Relaxed structures: P-3m1 Sb2Te(0001) on R-3m RbPrSe2(0001)

2 cells of Sb2Te(0001) on 2 of RbPrSe2(0001), with [11-20] along [11-20]; the film is strained by +1.4% and +1.4% in the plane and −1.9% along its normal. The learned potential PET-MAD placed the film on the substrate, for up to three pairs of terminations. DFT then relaxed up to 6 Å on each side of the interface, with the rest of the substrate held and the rest of the film rigid, and the same atoms of each slab alone.

The interface (6 Pr, 6 Rb, 12 Sb, 12 Se and 6 Te atoms), relaxed in r2SCAN+rVV10:
42
Lattice="-2.1889 3.7913 0 -6.5667 -3.7913 0 0 0 56" pbc="T T F"
Rb -4.407 -0.019 7.5
Se -2.195 -1.266 9.524
Se -6.57 -1.265 9.559
Pr -4.399 -2.538 11.189
Pr -2.173 1.273 11.158
Se -4.378 0 12.816
Se 0 0 12.816
Rb -6.567 -1.264 15.155
Rb -2.189 -1.264 15.155
Se -4.378 -2.527 17.493
Se -2.189 1.264 17.493
Pr -4.378 0 19.116
Pr 0 0 19.116
Se -6.567 -1.264 20.739
Se -2.189 -1.264 20.739
Rb -4.378 -2.527 23.077
Rb -2.189 1.264 23.077
Se -8.731 0.011 25.397
Se -4.384 -0.006 25.39
Pr -4.354 2.538 27.009
Pr -6.574 -1.271 27.058
Se -6.545 1.272 28.634
Se -2.188 1.261 28.61
Rb -4.343 0.013 30.743
Te -2.009 1.343 33.614
Te -6.398 1.34 33.661
Sb -8.583 0.075 35.301
Sb -4.156 0.104 35.306
Te -6.395 -1.188 37.202
Te -4.198 2.608 37.202
Sb -6.395 1.339 39.155
Sb -2.017 1.339 39.155
Te -8.581 0.077 40.812
Te -4.203 0.077 40.812
Sb -6.395 -1.187 43.302
Sb -4.206 2.605 43.302
Sb -6.398 1.341 44.784
Sb -2.02 1.341 44.784
Sb -8.579 0.084 47.058
Sb -4.201 0.084 47.058
Sb -6.392 -1.182 48.544
Sb -4.203 2.609 48.544

The slab of R-3m RbPrSe2(0001) alone (6 Pr, 6 Rb and 12 Se atoms), relaxed in r2SCAN+rVV10:
24
Lattice="-2.1889 3.7913 0 -6.5667 -3.7913 0 0 0 38.4" pbc="T T F"
Rb -4.407 -0.019 7.598
Se -2.195 -1.266 9.623
Se -6.57 -1.265 9.658
Pr -4.399 -2.538 11.287
Pr -2.173 1.273 11.256
Se -4.378 0 12.914
Se 0 0 12.914
Rb -6.567 -1.264 15.253
Rb -2.189 -1.264 15.253
Se -4.378 -2.527 17.591
Se -2.189 1.264 17.591
Pr -4.378 0 19.214
Pr 0 0 19.214
Se -6.567 -1.264 20.837
Se -2.189 -1.264 20.837
Rb -4.378 -2.527 23.175
Rb -2.189 1.264 23.175
Se -6.546 -3.778 25.515
Se -4.395 -0.009 25.511
Pr -2.167 -1.251 27.107
Pr -6.586 -1.274 27.158
Se -2.191 1.263 28.736
Se -4.368 -2.521 28.775
Rb -4.346 0.02 30.754

The strained slab of P-3m1 Sb2Te(0001) alone (12 Sb and 6 Te atoms), relaxed in r2SCAN+rVV10:
18
Lattice="-2.1889 3.7913 0 -6.5667 -3.7913 0 0 0 28" pbc="T T F"
Te -6.372 1.348 6.529
Te -1.995 1.348 6.529
Sb -8.564 0.082 8.182
Sb -4.186 0.082 8.182
Te -6.38 -1.184 10.108
Te -4.191 2.607 10.109
Sb -6.384 1.34 12.045
Sb -2.006 1.34 12.045
Te -8.57 0.078 13.702
Te -4.192 0.078 13.702
Sb -6.384 -1.186 16.192
Sb -4.195 2.605 16.192
Sb -6.387 1.341 17.674
Sb -2.009 1.341 17.674
Sb -8.567 0.084 19.948
Sb -4.189 0.084 19.948
Sb -6.381 -1.181 21.434
Sb -4.192 2.61 21.434

The interface (6 Pr, 6 Rb, 12 Sb, 12 Se and 6 Te atoms), relaxed in r2SCAN+rVV10:
42
Lattice="-2.1889 3.7913 0 -6.5667 -3.7913 0 0 0 53.76" pbc="T T F"
Rb -4.407 -0.019 6.503
Se -2.195 -1.266 8.527
Se -6.57 -1.265 8.562
Pr -4.399 -2.538 10.192
Pr -2.173 1.273 10.161
Se -4.378 0 11.818
Se 0 0 11.818
Rb -6.567 -1.264 14.157
Rb -2.189 -1.264 14.157
Se -4.378 -2.527 16.495
Se -2.189 1.264 16.495
Pr -4.378 0 18.118
Pr 0 0 18.118
Se -6.567 -1.264 19.741
Se -2.189 -1.264 19.741
Rb -4.378 -2.527 22.079
Rb -2.189 1.264 22.079
Se -8.739 0.009 24.38
Se -4.386 -0.005 24.381
Pr -6.582 -1.274 26.034
Pr -4.356 2.539 25.995
Se -6.56 1.266 27.61
Se -2.186 1.265 27.597
Rb -4.354 0.011 29.658
Sb -6.606 -1.3 32.444
Sb -4.38 2.514 32.517
Sb -8.748 -0.009 33.976
Sb -4.416 -0.035 33.983
Sb -2.218 1.234 36.247
Sb -6.594 1.234 36.252
Sb -6.591 -1.291 37.746
Sb -4.402 2.5 37.746
Te -4.404 -0.026 40.235
Te -2.216 3.766 40.235
Sb -6.593 1.238 41.892
Sb -2.215 1.238 41.892
Te -6.595 -1.289 43.785
Te -4.406 2.503 43.785
Sb -4.408 -0.027 45.719
Sb -2.22 3.765 45.719
Te -6.594 1.235 47.365
Te -2.216 1.235 47.365

The strained slab of P-3m1 Sb2Te(0001) alone (12 Sb and 6 Te atoms), relaxed in r2SCAN+rVV10:
18
Lattice="-2.1889 3.7913 0 -6.5667 -3.7913 0 0 0 28" pbc="T T F"
Sb -6.575 -1.283 6.52
Sb -4.385 2.508 6.524
Sb -4.379 -0.017 8.028
Sb -2.188 3.776 8.028
Sb -6.586 1.236 10.315
Sb -2.209 1.235 10.315
Sb -6.58 -1.288 11.814
Sb -4.391 2.504 11.814
Te -4.394 -0.022 14.303
Te -2.205 3.769 14.303
Sb -6.583 1.241 15.96
Sb -2.205 1.241 15.96
Te -6.585 -1.285 17.853
Te -4.396 2.506 17.853
Sb -4.398 -0.023 19.787
Sb -2.209 3.768 19.787
Te -6.584 1.239 21.432
Te -2.206 1.239 21.432
